Relaxed structures from a DFT study of these cases:
- tetraisopropoxohafnium adsorbed on a full inhibitor layer of (dimethylamino)trimethylsilane (bound by SiMe3(NMe2) → SiC5H14N* + ½ H2; 1.9 per nm²) on bare Ru(0001)
- the reaction Hf(OiPr)4 → C12H27HfO4* + H* (by C-H scission; Hf(OiPr)4 = tetraisopropoxohafnium) at a full inhibitor layer of (dimethylamino)trimethylsilane (bound by SiMe3(NMe2) → SiC5H14N* + ½ H2; 1.9 per nm²) on bare Ru(0001)
- the reaction [C5H14NSi]* + Hf(OiPr)4 → OiPr* + [C5H14NSi]Hf(OiPr)3* (Hf(OiPr)4 = tetraisopropoxohafnium) at a full inhibitor layer of (dimethylamino)trimethylsilane (bound by SiMe3(NMe2) → SiC5H14N* + ½ H2; 1.9 per nm²) on bare Ru(0001)
- tetraisopropoxohafnium adsorbed on a full inhibitor layer of (dimethylamino)trimethylsilane (bound by SiMe3(NMe2) → SiC5H14N* + ½ H2; 1.9 per nm²), less one molecule per cell, on bare Ru(0001)
- the reaction Hf(OiPr)4 → C12H27HfO4* + H* (by C-H scission; Hf(OiPr)4 = tetraisopropoxohafnium) at a full inhibitor layer of (dimethylamino)trimethylsilane (bound by SiMe3(NMe2) → SiC5H14N* + ½ H2; 1.9 per nm²), less one molecule per cell, on bare Ru(0001)

They can include metastable forms and reference structures, such as a clean host or a free molecule. Learned potentials proposed many of the starting structures, and made any amorphous part.

A slab (C27H70HfN3O4Ru100Si3), relaxed in r2SCAN+rVV10 with the first 50 atoms held:
208
Lattice="13.485 0 0 -6.7425 11.6784 0 0 0 32.5" pbc="T T F"
Ru 0 1.557 6
Ru 2.697 1.557 6
Ru 5.394 1.557 6
Ru 8.091 1.557 6
Ru 10.788 1.557 6
Ru -1.349 3.893 6
Ru 1.348 3.893 6
Ru 4.045 3.893 6
Ru 6.742 3.893 6
Ru 9.439 3.893 6
Ru -2.697 6.229 6
Ru 0 6.229 6
Ru 2.697 6.229 6
Ru 5.394 6.229 6
Ru 8.091 6.229 6
Ru -4.046 8.564 6
Ru -1.349 8.564 6
Ru 1.348 8.564 6
Ru 4.045 8.564 6
Ru 6.742 8.564 6
Ru -5.394 10.9 6
Ru -2.697 10.9 6
Ru 0 10.9 6
Ru 2.697 10.9 6
Ru 5.394 10.9 6
Ru 1.348 0.779 8.126
Ru 4.045 0.779 8.126
Ru 6.742 0.779 8.126
Ru 9.439 0.779 8.126
Ru 12.136 0.779 8.126
Ru 0 3.114 8.126
Ru 2.697 3.114 8.126
Ru 5.394 3.114 8.126
Ru 8.091 3.114 8.126
Ru 10.788 3.114 8.126
Ru -1.349 5.45 8.126
Ru 1.348 5.45 8.126
Ru 4.045 5.45 8.126
Ru 6.742 5.45 8.126
Ru 9.439 5.45 8.126
Ru -2.697 7.786 8.126
Ru 0 7.786 8.126
Ru 2.697 7.786 8.126
Ru 5.394 7.786 8.126
Ru 8.091 7.786 8.126
Ru -4.046 10.121 8.126
Ru -1.349 10.121 8.126
Ru 1.348 10.121 8.126
Ru 4.045 10.121 8.126
Ru 6.742 10.121 8.126
Ru 0.001 1.568 10.247
Ru 10.784 1.553 10.249
Ru 4.054 3.902 10.247
Ru 9.443 3.892 10.249
Ru 0.005 6.218 10.25
Ru 8.079 6.226 10.247
Ru 4.035 8.567 10.247
Ru 6.739 8.562 10.246
Ru 2.693 1.562 10.252
Ru 5.397 1.564 10.254
Ru 8.091 1.561 10.252
Ru -1.336 3.891 10.257
Ru 1.342 3.89 10.263
Ru 6.739 3.904 10.256
Ru -2.692 6.223 10.254
Ru 2.696 6.227 10.253
Ru 5.4 6.224 10.261
Ru -4.056 8.555 10.253
Ru -1.343 8.564 10.255
Ru 1.348 8.574 10.263
Ru -5.397 10.913 10.251
Ru -2.684 10.895 10.255
Ru 0.009 10.89 10.251
Ru 2.689 10.892 10.256
Ru 5.387 10.901 10.255
Ru 1.347 0.74 12.33
Ru 12.108 0.75 12.278
Ru 4.066 0.799 12.278
Ru 6.733 0.818 12.281
Ru 9.462 0.797 12.29
Ru 2.73 3.13 12.319
Ru 5.408 3.095 12.287
Ru 8.1 3.086 12.29
Ru 10.76 3.123 12.288
Ru -1.369 5.446 12.288
Ru 9.48 5.431 12.275
Ru 1.374 5.467 12.287
Ru 4.021 5.471 12.288
Ru -2.69 7.762 12.284
Ru 0.005 7.752 12.319
Ru 2.711 7.754 12.286
Ru 5.368 7.803 12.305
Ru 8.126 7.797 12.328
Ru -4.048 10.12 12.277
Ru -1.374 10.142 12.34
Ru 4.063 10.131 12.29
Ru 6.716 10.123 12.281
Ru -0.016 3.1 12.394
Ru 6.764 5.448 12.395
Ru 1.351 10.139 12.397
H 2.958 3.699 14.294
H 0.281 7.208 14.317
C 1.383 0.34 14.437
C 8.563 7.981 14.416
H 4.9 7.818 14.48
C -1.674 10.329 14.46
H 9.077 0.446 14.711
H 11.261 2.872 14.713
N -0.105 2.96 14.685
H 7.886 3.556 14.689
N 6.91 5.439 14.688
H -3.945 7.561 14.707
N 1.323 10.26 14.675
H 7.305 0.567 14.785
H 12.064 1.289 14.752
H 8.977 4.953 14.811
H -4.937 9.029 14.757
H -2.572 9.787 14.794
H -6.181 11.365 14.767
H -1.797 11.376 14.774
H -4.419 11.543 14.76
H 5.536 3.859 14.883
H 0.823 4.848 14.933
H -0.947 4.881 14.881
H 4.8 5.47 14.889
H 2.474 8.494 14.923
H 3.409 9.998 14.856
C 12.122 2.321 15.122
C 8.007 4.557 15.132
C 1.426 11.662 15.129
H 3.726 2.363 15.186
C 2.843 3.006 15.162
C 5.657 4.888 15.238
C -0.157 7.7 15.214
C 2.485 9.542 15.236
Si 1.298 1.971 15.281
C -0.079 4.321 15.253
Si 7.208 7.121 15.319
H -1.165 7.291 15.336
C 5.572 8.016 15.337
Si -0.233 9.562 15.311
H 5.733 9.097 15.366
H 2.893 3.69 16.018
H 0.465 7.326 16.036
H 8.221 0.039 16.225
H 12.034 2.31 16.217
H 8.008 4.447 16.225
H 4.998 7.728 16.226
H 5.673 4.877 16.339
H 2.489 9.611 16.332
H -0.123 4.298 16.352
H 6.251 2.329 16.585
H 10.564 4.312 16.94
H 5.124 11.053 16.922
H 5.244 0.981 17.133
C 1.07 1.736 17.14
C 7.692 6.937 17.135
C -0.27 9.865 17.17
H 8.701 6.538 17.253
H 0.189 1.147 17.394
C 5.593 1.984 17.386
H 4.725 2.645 17.43
H 1.943 1.187 17.507
H -0.311 10.913 17.463
H 7.69 7.936 17.583
H -1.17 9.375 17.557
H 1.028 2.68 17.691
H 7.006 6.317 17.719
H 0.589 9.421 17.683
H 6.231 9.934 17.738
H 3.88 9.09 17.82
C 5.389 10.613 17.887
C 10.695 4.558 17.996
H -2.155 5.444 18.069
H -1.193 3.164 18.319
H 7.398 3.831 18.362
H 9.717 4.798 18.42
C 4.195 9.899 18.494
O 7.483 1.171 18.612
O 10.499 2.242 18.564
O 3.113 10.8 18.611
H 5.709 11.418 18.556
C 6.338 1.99 18.708
C 11.305 3.387 18.746
C 6.743 3.398 19.122
Hf 9.3 0.88 19.214
H 5.871 4.045 19.236
H 5.686 1.565 19.486
H 5.313 8.555 19.768
C 4.519 9.301 19.852
H 7.283 3.381 20.074
C -2.013 3.678 20.228
H 3.635 8.824 20.279
H -1.35 4.531 20.384
H 4.854 10.085 20.537
H -1.592 2.812 20.742
H 10.502 3.906 20.678
O 9.334 0.976 21.12
C 9.229 0.926 22.522
H 7.072 0.981 22.465
H 1.021 11.03 22.535
H 3.542 10.741 22.724
H 11.329 0.494 22.781
C 7.865 0.375 22.905
H 9.319 1.954 22.9
C 10.363 0.089 23.089
H 7.736 0.367 23.989
H 10.326 0.074 24.18

A slab (C27H70HfN3O4Ru100Si3), relaxed in r2SCAN+rVV10 with the first 50 atoms held:
208
Lattice="13.485 0 0 -6.7425 11.6784 0 0 0 32.5" pbc="T T F"
Ru 0 1.557 6
Ru 2.697 1.557 6
Ru 5.394 1.557 6
Ru 8.091 1.557 6
Ru 10.788 1.557 6
Ru -1.349 3.893 6
Ru 1.348 3.893 6
Ru 4.045 3.893 6
Ru 6.742 3.893 6
Ru 9.439 3.893 6
Ru -2.697 6.229 6
Ru 0 6.229 6
Ru 2.697 6.229 6
Ru 5.394 6.229 6
Ru 8.091 6.229 6
Ru -4.046 8.564 6
Ru -1.349 8.564 6
Ru 1.348 8.564 6
Ru 4.045 8.564 6
Ru 6.742 8.564 6
Ru -5.394 10.9 6
Ru -2.697 10.9 6
Ru 0 10.9 6
Ru 2.697 10.9 6
Ru 5.394 10.9 6
Ru 1.348 0.779 8.126
Ru 4.045 0.779 8.126
Ru 6.742 0.779 8.126
Ru 9.439 0.779 8.126
Ru 12.136 0.779 8.126
Ru 0 3.114 8.126
Ru 2.697 3.114 8.126
Ru 5.394 3.114 8.126
Ru 8.091 3.114 8.126
Ru 10.788 3.114 8.126
Ru -1.349 5.45 8.126
Ru 1.348 5.45 8.126
Ru 4.045 5.45 8.126
Ru 6.742 5.45 8.126
Ru 9.439 5.45 8.126
Ru -2.697 7.786 8.126
Ru 0 7.786 8.126
Ru 2.697 7.786 8.126
Ru 5.394 7.786 8.126
Ru 8.091 7.786 8.126
Ru -4.046 10.121 8.126
Ru -1.349 10.121 8.126
Ru 1.348 10.121 8.126
Ru 4.045 10.121 8.126
Ru 6.742 10.121 8.126
Ru 2.7 1.57 10.218
Ru 10.786 1.56 10.25
Ru 4.042 3.891 10.237
Ru 0.007 6.229 10.245
Ru 8.083 6.226 10.237
Ru 6.74 8.549 10.245
Ru -4.042 8.555 10.243
Ru -1.34 8.561 10.222
Ru -5.389 10.888 10.227
Ru -2.692 10.917 10.218
Ru -0.014 1.563 10.25
Ru 5.397 1.564 10.258
Ru 8.09 1.552 10.253
Ru -1.343 3.888 10.253
Ru 1.341 3.895 10.26
Ru 6.734 3.9 10.25
Ru 9.44 3.895 10.255
Ru -2.706 6.229 10.264
Ru 2.692 6.225 10.255
Ru 5.41 6.231 10.261
Ru 1.348 8.565 10.26
Ru 4.04 8.564 10.256
Ru 0.018 10.897 10.252
Ru 2.691 10.89 10.259
Ru 5.379 10.902 10.258
Ru 1.359 0.786 12.27
Ru 4.038 0.796 12.317
Ru 6.722 0.793 12.283
Ru 9.459 0.801 12.288
Ru 12.103 0.764 12.285
Ru 2.688 3.09 12.35
Ru 5.393 3.093 12.284
Ru 8.098 3.073 12.288
Ru 10.758 3.124 12.289
Ru -1.366 5.436 12.289
Ru 1.363 5.476 12.294
Ru 4.021 5.452 12.285
Ru 9.48 5.456 12.285
Ru 2.711 7.746 12.297
Ru -2.652 7.753 12.328
Ru 5.341 7.773 12.31
Ru -4.108 10.089 12.294
Ru -1.375 10.131 12.285
Ru 4.054 10.118 12.298
Ru 6.744 10.12 12.322
Ru -0.027 3.122 12.397
Ru 6.755 5.398 12.395
Ru -0.024 7.8 12.359
Ru 1.376 10.124 12.392
Ru 8.066 7.807 12.518
C -5.263 9.42 13.834
C 2.497 1.684 14.012
C -1.174 8.687 14.003
H 1.746 0.792 14.109
H -1.617 9.779 14.093
H 7.176 9.92 14.108
H 3.427 1.227 14.434
H -2.016 8.089 14.436
N 6.91 5.19 14.594
N -0.058 2.997 14.716
H 7.524 3.169 14.677
H 8.859 4.351 14.673
Si 7.537 6.927 14.654
N 1.336 10.178 14.707
H 6.769 0.177 14.781
H 8.501 0.567 14.769
H 12.868 0.942 14.799
H 11.518 2.092 14.758
H -4.82 9.439 14.836
H 5.274 3.907 14.886
H -1.631 4.384 14.925
H -0.013 5.101 14.927
H 4.867 5.631 14.895
H 3.003 8.879 14.928
H 3.398 10.605 14.877
C 7.849 4.16 15.045
H 2.606 5 15.021
H 5.271 7.967 15.142
C -0.964 1.916 15.166
C 5.615 4.902 15.208
H 1.6 6.96 15.174
C 1.009 11.547 15.16
Si 1.643 2.711 15.311
C -0.6 4.252 15.278
Si 0.123 8.957 15.31
C 2.676 9.867 15.252
H 9.839 6.234 15.457
C 6.209 7.808 15.685
C 2.456 4.292 15.837
C 9.011 6.827 15.854
C 0.997 7.448 15.942
H -4.09 7.834 16.04
H 6.58 8.792 15.982
H 7.877 4.116 16.142
H 3.434 4.028 16.246
H -1.027 1.883 16.262
H 5.691 4.91 16.307
H 0.235 6.74 16.275
H 2.671 9.914 16.35
H 1.007 11.611 16.255
H -0.605 4.22 16.378
H -1.322 10.603 16.548
H 1.89 4.776 16.636
H 5.988 7.246 16.599
H 1.144 0.673 16.683
H 8.705 6.407 16.817
H 1.631 7.68 16.802
C -0.758 9.701 16.798
C 1.544 1.671 16.87
H 5.653 11.206 16.923
H -1.476 8.96 17.163
H 2.559 1.548 17.263
H 9.161 2.064 17.288
H 4.808 9.781 17.539
H -0.083 9.939 17.626
H 0.94 2.134 17.656
H 7.448 2.078 17.743
C 5.011 10.837 17.729
H 4.069 11.389 17.696
H -1.757 5.919 17.784
C 8.461 1.901 18.112
H 9.434 4.495 18.076
H 0.6 5.241 18.188
H 8.537 0.858 18.429
H -5.776 10.756 18.386
H 7.717 4.555 18.524
C -1.262 6.147 18.731
H -0.884 7.17 18.684
C 8.718 4.291 18.877
H 6.933 9.265 18.949
O -0.624 3.849 19.021
C -0.13 5.171 19.006
C 7.039 10.335 19.139
C 5.687 11.025 19.075
O 12.585 0.724 19.341
C 8.79 2.827 19.272
H -2.008 6.09 19.529
H 8.963 4.929 19.727
O 10.076 2.533 19.757
H 5.038 10.596 19.854
Hf 11.974 2.428 19.998
H 8.077 2.64 20.088
H -5.991 10.474 20.12
C 0.581 5.482 20.313
H 1.006 6.489 20.292
H 1.388 4.769 20.489
H -0.122 5.418 21.148
O -1.123 2.607 21.868
H 0.334 0.8 23.117
H 12.127 0.278 23.164
C -1.093 2.413 23.259
H 10.282 2.027 23.437
C 12.846 0.996 23.569
H 10.72 3.735 23.592
H -0.361 3.119 23.675
C 11.024 2.718 23.845
H 12.923 0.837 24.646
H 11.032 2.617 24.932

A slab (C15H42N3Ru100Si3), relaxed in r2SCAN+rVV10 with the first 50 atoms held:
163
Lattice="13.485 0 0 -6.7425 11.6784 0 0 0 25" pbc="T T F"
Ru 0 1.557 6
Ru 2.697 1.557 6
Ru 5.394 1.557 6
Ru 8.091 1.557 6
Ru 10.788 1.557 6
Ru -1.349 3.893 6
Ru 1.348 3.893 6
Ru 4.045 3.893 6
Ru 6.742 3.893 6
Ru 9.439 3.893 6
Ru -2.697 6.229 6
Ru 0 6.229 6
Ru 2.697 6.229 6
Ru 5.394 6.229 6
Ru 8.091 6.229 6
Ru -4.046 8.564 6
Ru -1.349 8.564 6
Ru 1.348 8.564 6
Ru 4.045 8.564 6
Ru 6.742 8.564 6
Ru -5.394 10.9 6
Ru -2.697 10.9 6
Ru 0 10.9 6
Ru 2.697 10.9 6
Ru 5.394 10.9 6
Ru 1.348 0.779 8.126
Ru 4.045 0.779 8.126
Ru 6.742 0.779 8.126
Ru 9.439 0.779 8.126
Ru 12.136 0.779 8.126
Ru 0 3.114 8.126
Ru 2.697 3.114 8.126
Ru 5.394 3.114 8.126
Ru 8.091 3.114 8.126
Ru 10.788 3.114 8.126
Ru -1.349 5.45 8.126
Ru 1.348 5.45 8.126
Ru 4.045 5.45 8.126
Ru 6.742 5.45 8.126
Ru 9.439 5.45 8.126
Ru -2.697 7.786 8.126
Ru 0 7.786 8.126
Ru 2.697 7.786 8.126
Ru 5.394 7.786 8.126
Ru 8.091 7.786 8.126
Ru -4.046 10.121 8.126
Ru -1.349 10.121 8.126
Ru 1.348 10.121 8.126
Ru 4.045 10.121 8.126
Ru 6.742 10.121 8.126
Ru 5.397 1.569 10.247
Ru 8.094 1.556 10.243
Ru -1.346 3.89 10.246
Ru 4.042 3.9 10.244
Ru 6.742 3.901 10.247
Ru 5.396 6.224 10.246
Ru 8.078 6.224 10.217
Ru -4.046 8.572 10.249
Ru -1.35 8.561 10.222
Ru 4.039 8.569 10.242
Ru 0.001 1.564 10.265
Ru 2.69 1.577 10.25
Ru 10.787 1.557 10.255
Ru 1.343 3.893 10.262
Ru 9.436 3.898 10.267
Ru -2.702 6.226 10.259
Ru 0 6.226 10.257
Ru 2.7 6.228 10.257
Ru 1.343 8.572 10.256
Ru 6.743 8.572 10.256
Ru -5.397 10.906 10.253
Ru -2.696 10.889 10.259
Ru 0.011 10.886 10.256
Ru 2.689 10.892 10.255
Ru 5.395 10.9 10.259
Ru 12.114 0.748 12.291
Ru 1.387 0.78 12.33
Ru 4.047 0.765 12.273
Ru 6.734 0.779 12.297
Ru 9.46 0.804 12.288
Ru 8.11 3.08 12.299
Ru 10.753 3.114 12.281
Ru 5.409 3.158 12.309
Ru -1.357 5.478 12.29
Ru 1.354 5.482 12.298
Ru 4.055 5.457 12.294
Ru 9.435 5.454 12.33
Ru -2.664 7.818 12.288
Ru -0.021 7.759 12.286
Ru 2.714 7.76 12.29
Ru 5.357 7.81 12.291
Ru 8.089 7.801 12.329
Ru -4.066 10.094 12.296
Ru 4.08 10.114 12.293
Ru 6.738 10.121 12.305
Ru -1.354 10.158 12.344
Ru -0.067 3.135 12.393
Ru 2.679 3.101 12.355
Ru 6.741 5.459 12.372
Ru 1.385 10.086 12.404
C 7.977 6.205 13.966
C -1.108 11.419 14.087
H 6.406 0.593 14.197
C 2.367 2.046 14.201
H 9.022 5.751 14.197
H 8.143 7.338 14.186
H 1.753 1.081 14.276
H 5.756 3.005 14.405
H 4.725 0.168 14.548
H 3.318 1.757 14.671
H 11.528 1.756 14.686
N -0.304 3.072 14.713
H 1.664 5.575 14.677
N 1.412 10.056 14.731
H 8.242 2.843 14.821
H -0.742 5.145 14.849
H -0.888 7.814 14.806
H 3.271 11.048 14.837
H 8.613 0.451 14.863
H -0.387 0.947 14.86
H -2.154 4.078 14.867
H 1.45 7.942 14.911
H 3.041 8.721 14.902
H 4.744 6.398 15.089
C -0.967 1.825 15.157
C -1.123 4.191 15.222
C 2.253 11.17 15.224
Si 1.393 3.148 15.33
C 2.009 8.81 15.262
Si -0.311 10.226 15.282
C 5.672 3.416 15.457
H 4.806 4.073 15.477
C 1.864 4.938 15.551
Si 7.114 5.795 15.608
H 5.693 7.783 15.59
C -1.102 8.562 15.576
H -2.189 8.694 15.575
H 2.934 5.024 15.75
C 8.021 3.222 15.843
C 5.512 6.722 15.796
N 6.866 4.093 15.86
H 5.483 2.538 16.092
H 12.386 1.815 16.247
H 8.911 3.743 16.198
H -1.132 4.208 16.323
H 2.29 11.184 16.322
H 1.331 5.36 16.409
H 2.024 8.816 16.362
H 7.856 2.349 16.487
H -0.803 8.167 16.553
H 9.316 5.978 16.8
H 5.129 6.633 16.818
C 8.308 6.379 16.933
H 8.392 7.469 16.887
H 6.792 0.391 16.962
C -0.305 11.037 16.981
H 1.275 1.341 17.071
C 1.433 2.421 17.066
H -1.333 11.05 17.356
H 2.422 2.61 17.496
H 0.7 2.878 17.738
H 0.295 10.483 17.708
H 7.962 6.109 17.933

A slab (C27H70HfN3O4Ru100Si3), relaxed in r2SCAN+rVV10 with the first 50 atoms held:
208
Lattice="13.485 0 0 -6.7425 11.6784 0 0 0 32.5" pbc="T T F"
Ru 0 1.557 6
Ru 2.697 1.557 6
Ru 5.394 1.557 6
Ru 8.091 1.557 6
Ru 10.788 1.557 6
Ru -1.349 3.893 6
Ru 1.348 3.893 6
Ru 4.045 3.893 6
Ru 6.742 3.893 6
Ru 9.439 3.893 6
Ru -2.697 6.229 6
Ru 0 6.229 6
Ru 2.697 6.229 6
Ru 5.394 6.229 6
Ru 8.091 6.229 6
Ru -4.046 8.564 6
Ru -1.349 8.564 6
Ru 1.348 8.564 6
Ru 4.045 8.564 6
Ru 6.742 8.564 6
Ru -5.394 10.9 6
Ru -2.697 10.9 6
Ru 0 10.9 6
Ru 2.697 10.9 6
Ru 5.394 10.9 6
Ru 1.348 0.779 8.126
Ru 4.045 0.779 8.126
Ru 6.742 0.779 8.126
Ru 9.439 0.779 8.126
Ru 12.136 0.779 8.126
Ru 0 3.114 8.126
Ru 2.697 3.114 8.126
Ru 5.394 3.114 8.126
Ru 8.091 3.114 8.126
Ru 10.788 3.114 8.126
Ru -1.349 5.45 8.126
Ru 1.348 5.45 8.126
Ru 4.045 5.45 8.126
Ru 6.742 5.45 8.126
Ru 9.439 5.45 8.126
Ru -2.697 7.786 8.126
Ru 0 7.786 8.126
Ru 2.697 7.786 8.126
Ru 5.394 7.786 8.126
Ru 8.091 7.786 8.126
Ru -4.046 10.121 8.126
Ru -1.349 10.121 8.126
Ru 1.348 10.121 8.126
Ru 4.045 10.121 8.126
Ru 6.742 10.121 8.126
Ru 5.39 1.57 10.241
Ru 8.098 1.556 10.246
Ru 4.035 3.893 10.237
Ru 6.741 3.895 10.249
Ru -4.061 8.566 10.249
Ru -1.341 8.562 10.228
Ru 4.048 8.565 10.238
Ru 6.728 8.556 10.218
Ru -5.399 10.893 10.247
Ru 0.012 10.888 10.249
Ru 5.397 10.892 10.244
Ru 0.002 1.579 10.257
Ru 2.685 1.578 10.275
Ru 10.787 1.563 10.257
Ru -1.344 3.887 10.256
Ru 1.345 3.893 10.262
Ru 9.444 3.903 10.263
Ru -2.691 6.227 10.252
Ru 0.008 6.232 10.259
Ru 2.701 6.227 10.252
Ru 5.408 6.227 10.263
Ru 8.08 6.233 10.258
Ru 1.34 8.574 10.255
Ru -2.688 10.889 10.261
Ru 2.691 10.892 10.256
Ru 1.347 0.736 12.3
Ru 4.047 0.767 12.283
Ru 6.725 0.789 12.294
Ru 9.469 0.791 12.285
Ru 12.086 0.777 12.269
Ru 5.371 3.123 12.266
Ru 8.111 3.082 12.289
Ru 10.766 3.093 12.287
Ru -1.336 5.479 12.293
Ru 1.38 5.498 12.291
Ru 4.046 5.472 12.279
Ru 9.449 5.488 12.307
Ru -2.657 7.83 12.269
Ru 0 7.784 12.29
Ru 2.723 7.779 12.286
Ru 5.34 7.772 12.315
Ru -4.022 10.109 12.29
Ru 4.058 10.111 12.279
Ru -1.337 10.162 12.345
Ru 2.693 3.107 12.391
Ru -0.041 3.166 12.41
Ru 6.743 5.372 12.396
Ru 8.14 7.736 12.372
Ru 1.395 10.104 12.41
Ru 6.763 10.187 12.364
H 6.754 8.591 13.256
C -1.135 11.47 14.06
H 0.893 0.515 14.249
H 6.378 0.655 14.168
C 8.876 6.978 14.248
C -6.38 11.191 14.229
H 9.49 6.011 14.25
H 7.593 2.941 14.433
H 4.698 0.245 14.506
C 2.669 2.701 14.508
H -0.603 5.588 14.472
H 6.08 11.451 14.532
H -2.067 4.56 14.64
H -3.767 10.12 14.605
H 2.54 1.631 14.706
H 5.398 3.515 14.743
N 6.923 4.935 14.722
H 1.88 5.988 14.694
H -3.894 7.678 14.705
N 1.42 10.186 14.744
H 11.565 2.203 14.823
N -0.25 3.501 14.752
H 8.888 4.103 14.844
H -0.805 7.906 14.843
H 3.254 11.226 14.822
H 8.573 0.594 14.89
H 3.638 2.956 14.949
H 4.824 5.186 14.874
H 1.516 8.08 14.927
C 7.851 3.836 15.041
C -1.04 4.72 14.995
H 5.46 7.878 14.975
H 3.079 8.903 14.986
C 5.606 4.495 15.193
H 7.43 9.335 15.234
C 2.241 11.317 15.23
C 2.031 8.961 15.302
Si -0.307 10.33 15.287
C -1.009 2.411 15.401
Si 7.523 6.479 15.431
C -5.784 10.381 15.383
H -0.421 1.501 15.458
Si 1.42 3.639 15.468
C -4.28 10.475 15.516
C -0.995 8.63 15.64
C 1.844 5.448 15.651
H -2.08 8.703 15.747
H -3.972 11.506 15.706
C 6.007 7.486 15.839
H 7.754 3.53 16.092
H -1.09 4.973 16.066
H 2.848 5.525 16.083
H 5.581 4.374 16.29
H 1.153 5.972 16.316
H 2.303 11.318 16.326
H -1.289 2.694 16.42
H 5.327 6.832 16.393
H 1.995 8.969 16.402
H -3.942 9.854 16.35
H 6.247 8.313 16.509
H -0.587 8.25 16.583
O 7.121 10.805 16.608
H 6.734 0.568 16.892
H 9.819 2.178 16.909
H 9.234 5.549 17.023
C -0.335 11.205 16.955
C 8.297 6.105 17.108
C 1.32 2.971 17.23
H 1.13 1.895 17.252
H -1.368 11.207 17.32
H 8.522 7.052 17.61
H 3.838 8.201 17.594
H 2.287 3.143 17.713
H 0.273 10.699 17.711
H 0.558 3.464 17.842
H 7.627 5.546 17.768
C 9.666 2.091 17.987
O 11.682 0.811 18.139
H 9.018 1.231 18.176
H 9.16 2.991 18.343
Hf 6.15 10.986 18.255
H 2.882 0.421 18.495
H 11.61 2.808 18.534
C 4.052 8.493 18.631
O 5.133 9.393 18.614
H 2.605 10.091 18.645
C 10.997 1.907 18.698
H -3.71 10.39 18.936
H 5.335 6.798 18.98
H 1.951 8.526 19.166
C 2.825 9.181 19.208
C -3.731 11.407 19.332
H 3.635 6.515 19.403
C 4.442 7.251 19.414
O -6.098 11.253 19.701
H -2.77 11.614 19.808
H 1.64 2.015 20.076
C 10.827 1.705 20.195
H 3.003 9.458 20.25
C -4.874 11.568 20.322
H 10.227 0.81 20.381
H 4.662 7.515 20.451
H 11.8 1.576 20.672
H 10.325 2.559 20.653
C 1.796 1.3 20.887
H -4.732 10.859 21.15
H 2.721 1.559 21.406
H 0.968 1.386 21.591
